Relaxed structures: amorphous SiO2/HfO2 with an oxide layer of 75% Sc and 25% Hg

Each slab has the added oxide between SiO2 below and HfO2 above. Learned potentials melted, quenched and relaxed it. DFT then relaxed only its middle, for up to 12 steps.

A slab (Hf24Hg2O107Sc6Si24), relaxed in r2SCAN:
163
Lattice="10.5 0 0 0 10.5 0 0 0 29" pbc="T T F"
O 8.241 4.316 5.295
O 5.349 4.508 5.427
O 0.232 5.026 5.414
O 10.277 2.437 5.816
O 2.716 5.594 5.828
O 0.695 7.567 5.884
Si 9.689 3.949 6
Si 6.854 4.629 6.109
O 0.072 10.287 6.063
Si 1.188 6.043 6.231
O 2.595 9.152 6.243
O 8.18 1.117 6.256
Si 3.985 4.705 6.353
O 5.634 1.477 6.476
Si 9.772 1.103 6.614
O 3.477 3.138 6.591
O 6.851 6.189 6.619
Si 0.996 9.025 6.551
O 5.046 8.304 7.056
Si 7.044 1.832 7.171
Si 4.295 1.884 7.288
O 6.988 3.467 7.261
Si 3.743 9.258 7.392
O 3.729 0.395 7.606
O 9.613 4.097 7.627
O 4.532 5.652 7.603
Si 5.669 6.847 7.558
O 0.929 5.877 7.842
O 0.747 9.041 8.162
O 9.845 1.242 8.266
O 7.288 1.22 8.667
O 4.702 2.615 8.673
Si 10.188 5.199 8.666
O 8.372 9.1 8.656
O 3.22 8.6 8.785
Si 8.582 0.265 9.022
O 8.946 6.193 8.95
O 6.398 7.083 8.983
Si 7.982 7.561 9.297
Si 1.761 8.591 9.437
O 2.958 4.406 9.903
O 0.404 4.707 10.049
Si 3.894 3.005 10.058
O 1.676 7.057 10.106
O 3.007 1.673 10.392
Si 1.843 5.454 10.487
O 1.754 9.802 10.493
O 8.578 0.355 10.599
O 8.046 7.822 10.877
Hg 6.799 3.771 11.248
Si 2.772 0.33 11.307
O 4.905 3.269 11.252
O 8.619 4.494 11.657
O 4.032 10.001 11.901
O 1.753 5.303 12.114
Si 8.504 0.71 12.181
Sc 10.28 3.57 12.226
O 9.702 1.735 12.385
Si 7.871 8.277 12.415
O 1.909 0.914 12.562
O 7.106 1.266 12.818
O 8.532 9.7 12.814
O 6.37 8.107 12.912
O 0.641 9.166 12.985
O 3.387 7.207 13.116
O 8.982 7.289 13.189
Si 2.252 6.123 13.51
Hf 4.504 8.773 13.494
Sc 8.161 5.133 13.674
Si 1.463 10.39 13.734
O 6.97 3.602 13.838
Si 10.332 8.071 13.837
O 9.86 4.17 13.991
O 0.886 6.858 14.056
Si 7.01 2.056 14.303
O 2.834 9.764 14.387
O 2.721 5.08 14.586
O 0.582 0.489 14.894
O 8.449 1.729 15.086
O 9.81 8.69 15.249
O 5.85 1.631 15.319
O 5.071 8.893 15.463
O 8.13 5.274 15.638
O 5.358 4.99 15.853
Sc 9.368 3.52 15.973
Hf 9.481 0.199 16.107
O 2.368 2.669 16.1
Hf 3.577 4.273 16.211
Hg 9.829 6.67 16.199
Sc 3.404 9.891 16.383
O 0.193 4.701 16.809
O 10.427 1.913 16.97
O 7.569 10.372 16.996
Hf 6.733 5.362 17.169
Si 1.537 2.059 17.343
O 7.638 7.235 17.253
Hf 6.23 8.726 17.336
Sc 6.175 1.597 17.377
O 7.787 3.423 17.435
O 2.631 8.532 17.551
O 2.339 0.678 17.69
O 4.749 3.091 17.728
O 5.234 6.985 17.837
O 4.902 10.347 17.76
O 2.982 5.137 17.885
O 9.967 9.932 17.876
O 9.964 6.853 18.372
Sc 0.816 5.136 18.618
Hf 0.818 8.487 18.62
O 1.707 3.02 18.698
O 7.184 1.539 19.194
O 7.33 5.278 19.215
Hf 3.718 6.827 19.206
O 7.181 8.835 19.236
O 1.737 6.79 19.346
Hf 3.623 3.412 19.354
Hf 8.276 7.108 19.433
Hf 3.416 10.314 19.447
Hf 8.545 10.473 19.407
Hf 8.347 3.313 19.496
O 1.639 9.678 19.817
O 9.598 1.687 19.924
O 9.835 4.718 19.905
O 4.375 8.621 19.935
O 4.241 1.613 19.965
O 4.464 5.122 19.995
O 9.639 8.674 20.033
O 3.239 3.39 21.609
O 8.488 3.384 21.609
O 3.237 6.885 21.608
O 8.487 6.887 21.608
O 3.236 10.384 21.607
O 8.487 10.386 21.61
O 0.518 3.385 21.805
O 5.766 3.385 21.806
O 0.516 6.881 21.805
O 5.766 6.887 21.804
O 0.514 10.384 21.805
O 5.767 10.386 21.805
Hf 4.655 1.635 22.089
Hf 9.903 1.635 22.091
Hf 4.652 5.136 22.092
Hf 9.903 5.133 22.092
Hf 4.652 8.636 22.091
Hf 9.902 8.632 22.091
Hf 1.99 3.384 23.195
Hf 7.24 3.385 23.195
Hf 1.99 6.882 23.195
Hf 7.238 6.885 23.194
Hf 1.989 10.383 23.192
Hf 7.241 10.385 23.196
O 0.845 1.635 23.618
O 3.287 1.636 23.56
O 6.095 1.635 23.62
O 8.537 1.638 23.567
O 0.843 5.133 23.621
O 3.286 5.138 23.567
O 6.093 5.136 23.619
O 8.534 5.136 23.564
O 0.846 8.633 23.615
O 3.287 8.635 23.566
O 6.095 8.637 23.618
O 8.538 8.635 23.567

A slab (Hf24Hg2O107Sc6Si24), relaxed in r2SCAN:
163
Lattice="10.5 0 0 0 10.5 0 0 0 29" pbc="T T F"
O 6.974 1.133 5.372
O 1.548 0.157 5.596
O 4.211 0.313 5.553
O 9.504 0.503 5.562
O 8.792 3.213 5.562
Si 8.408 1.641 5.961
O 10.424 8.464 6.09
Si 5.689 0.572 6.223
O 9.564 5.928 6.21
Si 2.854 0.858 6.269
O 3.076 2.492 6.344
Si 0.152 10.073 6.256
Si 8.686 4.574 6.507
O 7.142 5.053 6.489
O 6.045 9.573 6.717
Si 9.586 7.378 6.987
O 4.683 4.481 7.106
O 8.088 7.968 7.087
O 5.433 1.809 7.26
Si 4.251 2.934 7.405
O 8.391 1.663 7.596
Si 5.97 5.375 7.553
O 5.741 6.997 7.632
Si 6.633 8.383 7.63
O 2.651 0.529 7.879
O 0.504 2.255 7.934
O 0.215 10.229 7.891
O 9.149 4.119 8.001
Si 9.465 2.589 8.398
Si 1.196 0.878 8.513
O 10.138 7.206 8.521
O 3.826 2.789 8.945
O 6.43 4.784 8.989
O 6.766 9.087 9.072
Si 10.272 8.527 9.447
O 9.097 9.357 9.905
O 9.384 2.268 9.99
O 1.297 0.7 10.083
O 1.145 8.69 10.215
Si 3.888 3.072 10.507
Si 6.804 9.731 10.548
Si 6.411 4.707 10.577
O 7.533 0.663 10.73
O 5.393 3.507 10.95
O 2.83 4.156 11.049
O 5.229 10.036 10.985
Si 8.947 1.284 11.226
O 3.685 1.725 11.273
Si 1.155 9.995 11.309
O 7.821 4.481 11.396
O 6.034 6.011 11.496
O 7.357 8.706 11.655
Si 4.129 0.314 11.877
O 10.21 0.39 11.885
O 2.711 10.045 11.891
Si 2.175 4.406 12.525
O 8.406 2.085 12.564
Si 7.234 5.5 12.565
O 1.369 5.772 12.584
O 0.708 8.893 12.68
O 1.3 3.047 12.894
O 8.24 6.689 13.017
Si 7.616 8.201 13.126
O 4.753 0.727 13.364
Hg 5.063 2.876 13.608
O 3.316 4.46 13.711
Sc 1.516 7.357 13.706
O 6.12 7.955 13.723
O 6.494 4.732 13.791
O 3.335 8.164 14.003
Si 8.761 2.468 14.067
O 8.468 9.219 14.053
Sc 10.366 9.983 14.065
O 1.869 0.745 14.305
Si 1.162 2.192 14.251
O 10.121 1.587 14.397
O 9.124 3.985 14.355
Si 4.808 7.977 14.612
Hg 6.547 0.148 15.11
O 7.735 1.913 15.218
O 1.194 6.126 15.45
O 1.071 8.833 15.385
Sc 2.83 9.913 15.43
O 4.869 9.378 15.492
O 1.467 3.106 15.554
O 4.812 6.675 15.578
Sc 2.93 4.758 15.716
Sc 9.836 5.252 15.684
Sc 6.398 5.199 15.763
O 8.113 6.317 15.829
O 4.725 3.656 15.915
O 2.937 1.087 17.085
O 9.943 1.174 17.319
O 9.907 3.753 17.287
O 6.908 3.877 17.278
O 2.977 6.325 17.339
O 2.958 8.882 17.298
O 6.34 1.264 17.373
O 9.993 6.374 17.449
Hf 1.133 7.597 17.351
O 9.803 8.832 17.358
O 6.505 8.83 17.469
Hf 1.127 2.342 17.633
Hf 8.194 2.271 17.622
Hf 4.581 2.364 17.576
O 2.811 3.682 17.57
O 6.32 6.34 17.556
Hf 8.167 7.474 17.655
Hf 4.68 7.499 17.765
Hf 9.915 10.147 18.867
Hf 2.901 10.189 18.898
Hf 6.402 10.216 18.914
O 1.224 0.829 19.044
Hf 6.49 4.907 18.994
Hf 9.966 4.964 18.981
Hf 2.884 5.07 19.024
O 4.591 0.801 19.077
O 8.156 0.794 19.051
O 1.195 6.115 19.111
O 8.209 6.06 19.168
O 1.174 8.774 19.228
O 4.816 3.5 19.258
O 4.639 6.084 19.268
O 1.062 3.504 19.368
O 8.223 3.471 19.383
O 4.638 8.778 19.361
O 8.209 8.778 19.401
O 2.925 4.642 21.041
O 6.436 4.639 21.043
O 9.932 4.641 21.044
O 2.928 9.889 21.035
O 6.436 9.889 21.037
O 9.931 9.89 21.036
O 2.927 2.112 21.235
O 6.433 2.112 21.233
O 9.929 2.113 21.238
O 2.931 7.361 21.236
O 6.429 7.36 21.232
O 9.928 7.36 21.236
Hf 1.178 3.228 21.527
Hf 4.679 3.226 21.52
Hf 8.181 3.23 21.525
Hf 1.178 8.475 21.518
Hf 4.68 8.476 21.52
Hf 8.18 8.478 21.518
Hf 2.928 0.637 22.622
Hf 6.431 0.641 22.622
Hf 9.929 0.638 22.623
Hf 2.928 5.89 22.627
Hf 6.429 5.892 22.626
Hf 9.928 5.89 22.629
O 4.68 1.785 23.045
O 1.181 4.594 23.003
O 4.676 4.595 22.991
O 8.184 4.595 23.002
O 8.175 7.039 23.05
O 1.181 9.841 22.992
O 4.68 9.844 22.991
O 8.182 9.844 22.994
O 1.178 1.783 23.053
O 8.179 1.787 23.052
O 1.178 7.037 23.05
O 4.681 7.037 23.053

A slab (Hf24Hg2O107Sc6Si24), relaxed in r2SCAN:
163
Lattice="10.5 0 0 0 10.5 0 0 0 29" pbc="T T F"
O 3.003 5.303 5.308
O 2.218 7.992 5.341
O 0.328 6.162 5.541
O 0.389 10.054 5.578
Si 1.937 6.441 5.846
O 3.007 0.001 5.871
O 3.948 2.685 5.862
O 8.006 0.011 5.999
O 5.602 4.932 6.088
O 9.13 8.247 6.067
Si 1.809 9.397 6.103
Si 4.059 4.326 6.154
O 8.254 5.712 6.306
Si 9.542 6.713 6.419
Si 9.46 9.825 6.362
Si 3.913 1.186 6.58
O 5.473 0.71 6.736
Si 6.841 5.403 7.085
Si 6.946 0.243 7.242
O 2.064 6.485 7.471
O 3.537 4.511 7.634
O 1.465 8.93 7.666
O 6.519 6.773 7.909
O 10.076 6.903 7.945
O 9.767 10.467 7.852
O 3.166 1.264 8.026
O 7.048 4.171 8.141
O 6.835 9.361 8.112
O 7.665 1.368 8.193
Si 1.074 7.456 8.306
Si 9.141 1.09 8.868
Si 2.545 4.657 8.871
Si 6.793 7.977 8.967
O 10.055 2.446 9.104
O 0.915 4.593 9.058
O 5.25 2.565 9.248
Si 3.786 1.904 9.376
O 2.532 3.042 9.522
Si 6.453 3.69 9.589
O 5.369 8.176 9.775
Si 0.749 3.163 9.888
O 3.143 5.666 9.936
O 1.323 7.513 9.871
O 7.921 7.717 10.094
O 9.028 0.476 10.355
O 3.692 0.708 10.411
O 7.727 3.419 10.526
O 5.531 4.764 10.459
Si 2.301 6.695 10.887
Si 4.957 8.127 11.338
O 0.742 2.908 11.442
O 3.408 7.69 11.473
Si 7.782 7.555 11.756
Si 4.249 0.482 11.92
O 3.702 3.277 11.879
Si 4.85 4.393 11.899
O 5.598 1.38 12.046
O 1.442 5.922 11.963
O 6.174 7.332 12.062
O 4.891 9.537 12.098
Sc 8.863 0.3 12.283
Sc 8.338 4.176 12.276
O 8.514 6.195 12.256
O 8.271 8.908 12.5
O 6.195 3.87 12.75
O 4.296 5.612 12.802
O 2.957 0.732 12.86
O 7.945 2.071 13.037
Sc 2.128 2.668 12.99
Si 6.337 2.264 13.162
O 10.044 4.291 13.556
O 10.291 0.604 13.682
Sc 0.613 6.36 13.659
O 0.415 8.323 13.771
Si 3.652 5.542 14.29
Sc 1.731 10.053 14.251
O 3.159 3.99 14.492
O 5.657 2.106 14.603
O 2.402 6.516 14.601
O 1.828 1.784 14.893
O 7.878 4.334 15.097
Si 9.534 4.379 15.097
O 3.248 9.176 15.078
Hg 9.426 8.341 15.291
O 4.681 6.146 15.393
Hf 10.134 1.255 15.585
O 10.287 5.749 15.633
O 8.123 0.925 15.803
Hg 6.924 6.347 15.826
O 10.236 3.275 16.067
O 0.702 10.144 16.087
Hf 6.832 2.463 16.224
Hf 3.207 2.721 16.177
Hf 3.505 7.777 16.332
O 5.032 3.01 17.037
O 8.675 8.49 17.132
O 5.371 7.946 17.213
O 2.319 4.011 17.299
O 1.99 6.657 17.378
O 6.268 1.02 17.623
O 2.43 1.477 17.607
O 8.087 3.372 17.61
Hf 0.653 5.128 17.572
O 9.654 0.881 17.777
O 6.424 5.503 17.876
Hf 7.846 10.352 17.936
O 9.137 5.665 18.024
O 2.823 9.008 17.975
Sc 1.203 10.375 18.062
Si 7.764 4.81 18.581
O 0.432 3.619 18.982
Hf 5.918 7.251 19.009
Hf 9.259 7.53 19.123
O 0.362 8.771 19.055
Hf 5.507 2.422 19.221
Hf 9.323 2.355 19.242
Hf 2.167 7.586 19.205
O 7.459 8.734 19.23
Hf 2.332 2.646 19.267
O 4.064 3.7 19.468
O 0.593 6.252 19.548
O 4.05 6.759 19.583
O 7.813 0.961 19.661
O 4.081 1.149 19.707
O 0.719 1.155 19.72
O 7.641 6.237 19.739
O 7.559 3.714 19.816
O 2.345 2.248 21.331
O 5.842 2.249 21.328
O 9.343 2.251 21.328
O 2.345 7.496 21.315
O 5.848 7.5 21.314
O 9.352 7.497 21.312
O 2.348 4.967 21.514
O 5.847 4.97 21.507
O 9.347 4.969 21.512
O 2.346 10.221 21.519
O 5.845 10.223 21.523
O 9.348 10.223 21.516
Hf 0.597 0.837 21.81
Hf 4.096 0.838 21.815
Hf 7.597 0.838 21.812
Hf 0.598 6.084 21.795
Hf 4.097 6.086 21.794
Hf 7.597 6.087 21.793
Hf 2.347 3.502 22.913
Hf 5.846 3.505 22.908
Hf 9.345 3.503 22.91
Hf 2.346 8.745 22.903
Hf 5.847 8.747 22.904
Hf 9.348 8.746 22.9
O 0.592 2.204 23.285
O 4.098 2.207 23.288
O 7.594 2.209 23.284
O 0.597 4.646 23.328
O 4.098 4.651 23.329
O 7.594 4.652 23.327
O 0.596 7.448 23.271
O 4.1 7.453 23.266
O 7.599 7.454 23.266
O 0.597 9.89 23.332
O 4.093 9.894 23.338
O 7.6 9.895 23.333

A slab (Hf24Hg2O107Sc6Si24), relaxed in r2SCAN:
163
Lattice="10.5 0 0 0 10.5 0 0 0 29" pbc="T T F"
O 7.656 1.917 5.535
O 2.867 2.865 5.5
O 5.545 3.432 5.466
O 0.218 3.483 5.461
O 0.972 0.906 5.598
O 0.403 8.743 5.655
O 8.999 10.304 5.654
O 10.279 6.094 5.772
O 8.203 4.44 5.871
Si 1.363 2.436 5.988
Si 7.058 3.302 6.083
Si 9.795 4.607 6.222
O 2.228 7.192 6.184
Si 0.024 10.211 6.176
Si 4.264 2.882 6.346
Si 7.805 0.562 6.4
Si 0.621 7.326 6.395
O 6.435 10.212 6.396
O 4.045 9.175 6.645
O 4.459 1.349 6.874
Si 3.308 7.849 7.193
Si 5.028 10.358 7.178
O 4.31 6.599 7.483
O 1.403 2.57 7.61
O 4.238 3.925 7.603
O 6.815 3.069 7.654
O 10.083 4.404 7.833
O 0.079 10.281 7.814
O 8.265 0.832 7.945
O 2.075 5.135 8.015
O 0.199 7.421 7.98
Si 3.682 5.298 8.237
Si 1.043 3.939 8.41
O 2.537 8.238 8.582
O 5.268 10.115 8.757
Si 9.358 0.05 8.866
Si 6.522 3.197 9.243
Si 1.126 7.838 9.264
O 8.566 9.302 9.487
O 6.983 4.702 9.673
O 4.988 2.837 9.796
O 4.102 5.649 9.769
O 0.949 3.442 9.937
O 9.937 1.139 9.952
O 7.116 2.032 10.287
O 1.829 6.641 10.272
Si 5.097 9.52 10.27
O 0.392 8.661 10.393
O 3.985 8.354 10.607
Si 0.548 2.044 10.72
Si 3.432 6.811 10.684
O 8.193 6.909 10.668
Si 7.993 8.537 10.782
O 6.414 8.764 10.758
O 1.864 1.155 11.023
Si 5.6 1.877 11.002
Si 7.654 5.39 10.979
O 4.935 0.388 11.147
O 9.037 4.571 11.266
Hg 0.138 6.853 11.798
O 0.037 2.632 12.182
O 3.545 6.313 12.198
O 8.562 9.066 12.188
O 6.757 5.278 12.314
O 5.57 2.545 12.45
Si 9.595 3.889 12.632
Hg 2.075 0.502 12.875
O 10.385 5.071 13.42
O 8.449 3.191 13.566
Si 9.329 9.167 13.628
O 10.103 0.093 13.738
Hf 6.356 3.88 13.719
O 10.308 7.853 13.703
Si 3.842 6.327 13.764
O 4.614 7.697 14.147
O 4.603 4.982 14.303
O 2.472 6.205 14.61
O 2.541 0.089 14.809
Sc 9.403 1.614 14.882
O 8.307 9.063 14.87
Sc 0.507 6.331 14.976
O 5.485 2.51 15.115
O 7.626 1.133 15.39
O 5.442 9.852 15.527
O 7.137 4.425 15.561
Si 5.026 8.233 15.621
Hf 4.204 1.085 15.681
Sc 3.098 4.532 15.933
O 1.127 4.683 16.105
O 6.424 7.563 16.098
O 0.658 8.072 16.17
O 2.935 2.544 16.377
Hf 7.382 9.838 16.421
O 10.239 0.405 16.503
Hf 1.443 9.901 16.49
Hf 6.834 2.606 16.747
O 9.414 2.883 16.676
O 3.841 8.077 16.693
Sc 7.386 5.935 16.789
O 9.414 6.003 16.936
O 3.288 0.072 17.235
O 5.117 1.791 17.515
Hf 10.446 4.311 17.701
O 3.915 5.177 17.689
O 8.557 8.691 17.695
O 7.736 0.998 17.832
Hf 10.315 7.615 18.02
O 6.795 4.224 18.051
Hf 9.624 1.413 18.347
O 6.062 9.343 18.311
Hf 3.18 1.945 18.414
O 1.438 8.868 18.415
O 1.262 1.064 18.454
Sc 4.11 8.97 18.457
O 1.777 3.578 18.571
O 0.953 6.049 18.596
O 6.718 6.716 18.799
Hf 5.479 5.18 19.123
O 9.621 3.224 19.285
Hf 2.557 5.236 19.318
Hf 7.499 8.43 19.387
O 3.462 0.068 19.687
O 4.111 3.607 19.677
O 4.013 6.801 19.658
O 9.217 7.243 19.692
O 9.655 10.369 19.682
Sc 1.352 10.165 19.862
O 0.362 1.725 21.285
O 5.611 1.724 21.283
O 0.364 5.226 21.286
O 5.614 5.226 21.286
O 0.363 8.725 21.285
O 5.613 8.725 21.286
O 3.084 1.723 21.48
O 8.335 1.723 21.479
O 3.084 5.221 21.48
O 8.335 5.222 21.481
O 3.085 8.72 21.481
O 8.334 8.722 21.481
Hf 4.198 3.472 21.768
Hf 9.45 3.471 21.769
Hf 4.199 6.972 21.77
Hf 9.449 6.973 21.769
Hf 4.198 10.472 21.768
Hf 9.448 10.472 21.768
Hf 1.613 1.721 22.869
Hf 6.862 1.721 22.869
Hf 1.613 5.22 22.871
Hf 6.863 5.22 22.87
Hf 1.613 8.719 22.87
Hf 6.863 8.72 22.869
O 0.316 3.474 23.243
O 5.567 3.474 23.241
O 0.316 6.976 23.245
O 5.566 6.975 23.244
O 0.317 10.474 23.242
O 5.566 10.476 23.241
O 2.759 3.471 23.294
O 8.009 3.47 23.293
O 2.757 6.968 23.293
O 8.007 6.97 23.293
O 2.758 10.47 23.291
O 8.008 10.47 23.291

A slab (Hf24Hg2O107Sc6Si24), relaxed in r2SCAN:
163
Lattice="10.5 0 0 0 10.5 0 0 0 29" pbc="T T F"
O 1.528 5.65 5.426
O 10.086 7.745 5.526
O 2.357 2.89 5.628
O 7.409 8.107 5.614
O 4.692 8.739 5.567
O 2.846 0.21 5.675
O 0.362 1.265 5.701
O 2.122 8.178 6.046
O 3.949 4.829 6.051
Si 0.961 7.053 6.108
O 8.904 10.155 6.095
Si 1.901 1.433 6.189
Si 2.369 4.428 6.181
Si 8.849 8.543 6.247
O 8.444 2.309 6.327
O 6.804 4.389 6.34
Si 3.306 9.261 6.274
Si 5.981 8.136 6.377
Si 9.491 1.085 6.547
Si 5.364 5.053 6.821
O 5.612 6.641 6.861
Si 8.04 3.655 7.15
O 9.398 4.539 7.402
O 1.598 4.3 7.637
O 0.579 6.617 7.625
O 6.166 9.104 7.685
O 1.927 1.31 7.822
O 8.875 8.168 7.821
O 3.611 9.394 7.873
O 9.86 1.13 8.134
Si 0.256 5.11 8.14
O 5.057 4.369 8.252
O 7.438 3.297 8.627
Si 4.966 9.235 8.764
Si 0.757 1.27 8.939
Si 6.08 3.885 9.366
Si 8.779 8.166 9.454
O 5.023 7.799 9.605
O 1.11 10.332 9.563
O 0.618 5.393 9.7
O 5.089 10.418 9.84
O 3.383 5.709 9.86
O 2.107 7.863 9.855
O 7.946 9.433 10.069
O 0.718 2.288 10.177
O 5.316 2.761 10.208
O 6.061 5.316 10.17
Si 1.906 6.287 10.212
O 8.196 6.816 10.216
O 10.197 8.271 10.182
Si 4.807 6.37 10.323
Si 1.097 9.024 10.444
O 2.808 3.235 11.366
Si 4.355 2.818 11.534
Si 5.111 10.484 11.465
Si 1.25 2.769 11.673
Si 7.981 9.64 11.699
O 1.688 6.327 11.834
Si 8.149 6.67 11.872
O 0.306 4.057 11.953
O 4.707 6.453 11.982
O 1.485 9.304 11.964
O 6.651 0.026 12.083
O 4.386 1.295 12.051
O 4.509 9.207 12.181
O 7.581 8.151 12.369
O 9.27 10.144 12.423
O 5.134 3.826 12.505
O 9.615 6.357 12.48
O 7.144 5.598 12.554
Si 0.497 5.483 12.68
Si 5.563 5.329 12.907
Sc 2.863 8.063 12.862
O 1.164 1.791 12.959
Sc 0.142 9.625 13.83
Sc 5.875 9.112 13.969
O 1.096 5.314 14.112
O 1.501 8.14 14.208
O 5.179 5.454 14.428
O 4.088 8.373 14.477
Hg 1.133 2.525 14.957
O 6.508 7.603 15.052
O 10.396 0.336 15.345
O 9.734 8.392 15.366
O 6.337 10.387 15.441
Sc 0.981 6.73 15.604
Hg 6.982 1.793 15.739
Hf 4.607 6.903 15.703
O 9.709 5.72 15.799
Sc 8.278 7.081 15.819
O 2.891 5.93 15.999
O 7.663 3.438 16.704
O 1.316 3.273 16.897
Hf 9.964 9.694 16.966
O 1.341 8.412 17.179
O 4.566 8.477 17.287
O 7.987 8.489 17.278
O 8.225 0.461 17.491
O 4.606 3.429 17.488
Sc 9.777 4.739 17.533
O 4.975 5.93 17.476
O 1.167 0.415 17.607
O 4.546 0.528 17.551
Hf 2.832 4.589 17.629
O 7.924 5.881 17.573
O 1.032 5.761 17.662
Hf 6.358 9.8 17.679
Hf 6.363 4.469 17.918
Hf 2.868 9.756 17.889
O 9.775 3.022 18.684
Hf 1.013 1.891 18.943
O 9.904 8.394 18.888
Hf 8.216 1.752 19.045
Hf 4.541 1.958 18.991
Hf 1.05 7.242 19.012
O 2.711 3.041 19.093
Hf 4.657 7.195 19.068
Hf 8.162 7.276 19.053
O 6.47 2.986 19.225
O 6.345 8.363 19.18
O 3.003 5.772 19.35
O 2.874 8.34 19.297
O 6.383 0.5 19.385
O 2.894 0.547 19.5
O 9.787 5.888 19.472
O 9.876 0.653 19.57
O 6.339 5.791 19.557
O 1.115 1.726 21.138
O 4.615 1.724 21.14
O 8.118 1.727 21.139
O 1.118 6.974 21.137
O 4.616 6.975 21.135
O 8.116 6.977 21.137
O 1.12 4.448 21.334
O 4.618 4.448 21.334
O 8.118 4.45 21.333
O 1.122 9.699 21.335
O 4.619 9.698 21.335
O 8.118 9.7 21.334
Hf 2.871 0.313 21.625
Hf 6.369 0.314 21.624
Hf 9.87 0.313 21.622
Hf 2.869 5.563 21.622
Hf 6.368 5.563 21.621
Hf 9.869 5.563 21.62
Hf 1.119 2.977 22.723
Hf 4.619 2.978 22.724
Hf 8.119 2.978 22.723
Hf 1.12 8.226 22.722
Hf 4.618 8.225 22.722
Hf 8.117 8.227 22.721
O 2.866 1.685 23.094
O 6.368 1.685 23.094
O 9.869 1.681 23.095
O 6.369 4.125 23.149
O 9.869 4.122 23.145
O 2.871 6.934 23.091
O 6.367 6.934 23.092
O 9.867 6.931 23.092
O 9.869 9.371 23.145
O 2.869 4.126 23.151
O 2.869 9.375 23.154
O 6.368 9.374 23.15

A slab (Hf24Hg2O107Sc6Si24), relaxed in r2SCAN:
163
Lattice="10.5 0 0 0 10.5 0 0 0 29" pbc="T T F"
O 2.196 9.582 5.319
O 3.457 1.497 5.458
O 4.907 9.695 5.477
O 2.229 6.995 5.604
O 3.56 4.339 5.701
O 10.252 8.343 5.834
Si 3.481 10.419 5.889
Si 1.383 8.343 6.038
O 7.583 8.795 6.089
Si 3.714 2.834 6.388
Si 2.72 5.62 6.368
O 10.402 2.577 6.599
Si 6.082 9.27 6.554
O 9.355 0.16 6.674
O 1.267 4.969 6.689
Si 9.071 9.065 6.745
O 5.261 2.635 6.908
O 6.335 0.138 7.369
Si 0.986 3.529 7.363
O 5.471 8.047 7.418
Si 9.438 1.567 7.455
O 2.467 2.821 7.485
O 3.37 10.364 7.53
O 7.912 2.169 7.608
O 3.667 6.087 7.614
O 1.453 8.596 7.644
Si 6.341 1.71 7.724
O 9.073 8.654 8.334
Si 4.519 7.212 8.427
Si 2.511 9.425 8.547
O 0.241 3.894 8.736
O 10.253 1.353 8.849
O 9.43 6.233 9.074
O 3.45 8.221 9.138
O 5.926 1.738 9.277
O 5.28 6.332 9.527
Si 8.911 7.68 9.582
O 1.835 10.358 9.64
Si 10.218 4.986 9.816
Si 0.707 0.935 10.095
O 7.446 7.484 10.219
O 1.37 2.33 10.553
Si 5.23 1.724 10.701
O 3.962 2.722 10.683
O 9.109 4.253 10.716
O 9.688 8.546 10.695
O 0.863 5.554 10.838
Si 6.253 6.557 10.79
O 4.743 0.277 11.297
O 6.738 5.122 11.374
O 0.12 0.279 11.459
Si 2.599 2.606 11.544
O 8.156 0.351 11.575
Si 9.39 9.758 11.74
O 6.266 2.21 11.824
O 3.004 6.599 11.889
O 5.484 7.488 11.888
Si 8.164 4.559 11.996
Si 1.819 5.517 12.168
O 2.377 3.99 12.333
O 2.71 1.312 12.535
Si 7.596 1.602 12.521
Si 3.902 0.194 12.703
Si 4.048 7.562 12.657
O 8.305 3.089 12.768
O 3.515 9.109 12.812
O 8.62 5.729 12.995
O 9.307 8.893 13.13
O 1.173 5.894 13.607
O 7.4 0.92 13.926
O 4.555 0.642 14.128
Hg 7.53 8.739 14.121
O 4.336 7.073 14.155
Sc 9.903 6.53 14.269
O 4.858 4.474 14.553
Sc 4.598 2.644 15.082
Si 4.521 5.888 15.258
O 9.916 4.789 15.358
Hg 8.137 3.747 15.45
O 9.604 0.413 15.725
O 2.726 3.083 15.713
O 6.277 9.226 15.652
Sc 7.68 0.444 15.813
O 9.93 7.831 15.799
O 2.521 8.498 15.818
Sc 4.11 9.76 15.779
Sc 1.426 4.641 15.898
O 2.48 0.493 16.012
O 6.524 2.406 15.959
Sc 0.742 9.842 15.986
O 3.15 5.852 16.176
O 5.722 6.369 16.204
O 4.7 0.735 17.305
Hf 2.606 1.892 17.435
O 0.901 6.129 17.459
Hf 2.545 7.477 17.547
O 0.924 3.45 17.61
O 8.027 6.257 17.619
O 4.443 8.511 17.646
O 0.769 0.913 17.739
O 4.438 3.277 17.742
Hf 6.371 7.503 17.693
O 8.015 8.8 17.669
O 7.93 0.993 17.796
Hf 9.683 7.412 17.839
O 0.885 8.772 17.773
O 8.008 3.462 17.908
Hf 6.177 2.181 18.095
Hf 9.682 2.114 18.212
O 2.88 5.926 19.004
O 5.986 5.926 19.035
O 2.808 0.668 19.181
Hf 1.021 4.805 19.203
Hf 7.908 4.949 19.218
Hf 4.455 9.953 19.185
Hf 4.366 4.619 19.28
Hf 7.939 10.011 19.285
Hf 0.998 10.075 19.318
O 9.756 5.911 19.383
O 6.116 0.677 19.486
O 9.667 0.697 19.622
O 6.238 8.634 19.613
O 2.679 8.66 19.626
O 9.838 3.401 19.727
O 2.638 3.469 19.737
O 6.198 3.451 19.728
O 9.681 8.649 19.662
O 0.952 9.813 21.344
O 4.448 9.812 21.344
O 7.951 9.813 21.346
O 0.952 4.565 21.362
O 4.451 4.564 21.363
O 7.953 4.566 21.362
O 0.952 7.287 21.545
O 4.453 7.287 21.547
O 7.953 7.287 21.546
O 0.953 2.042 21.553
O 4.456 2.039 21.552
O 7.955 2.042 21.554
Hf 2.705 3.156 21.849
Hf 6.204 3.156 21.849
Hf 9.704 3.157 21.848
Hf 2.703 8.404 21.829
Hf 6.203 8.404 21.828
Hf 9.703 8.403 21.829
Hf 0.954 0.567 22.932
Hf 4.454 0.566 22.932
Hf 7.955 0.567 22.933
Hf 0.953 5.823 22.942
Hf 4.452 5.824 22.942
Hf 7.952 5.824 22.943
O 2.701 4.531 23.317
O 6.203 4.532 23.317
O 9.701 4.531 23.318
O 2.704 9.779 23.297
O 6.202 9.778 23.296
O 9.706 9.776 23.297
O 2.704 1.717 23.368
O 6.206 1.716 23.371
O 9.704 1.716 23.37
O 2.702 6.973 23.362
O 6.203 6.974 23.364
O 9.702 6.973 23.364
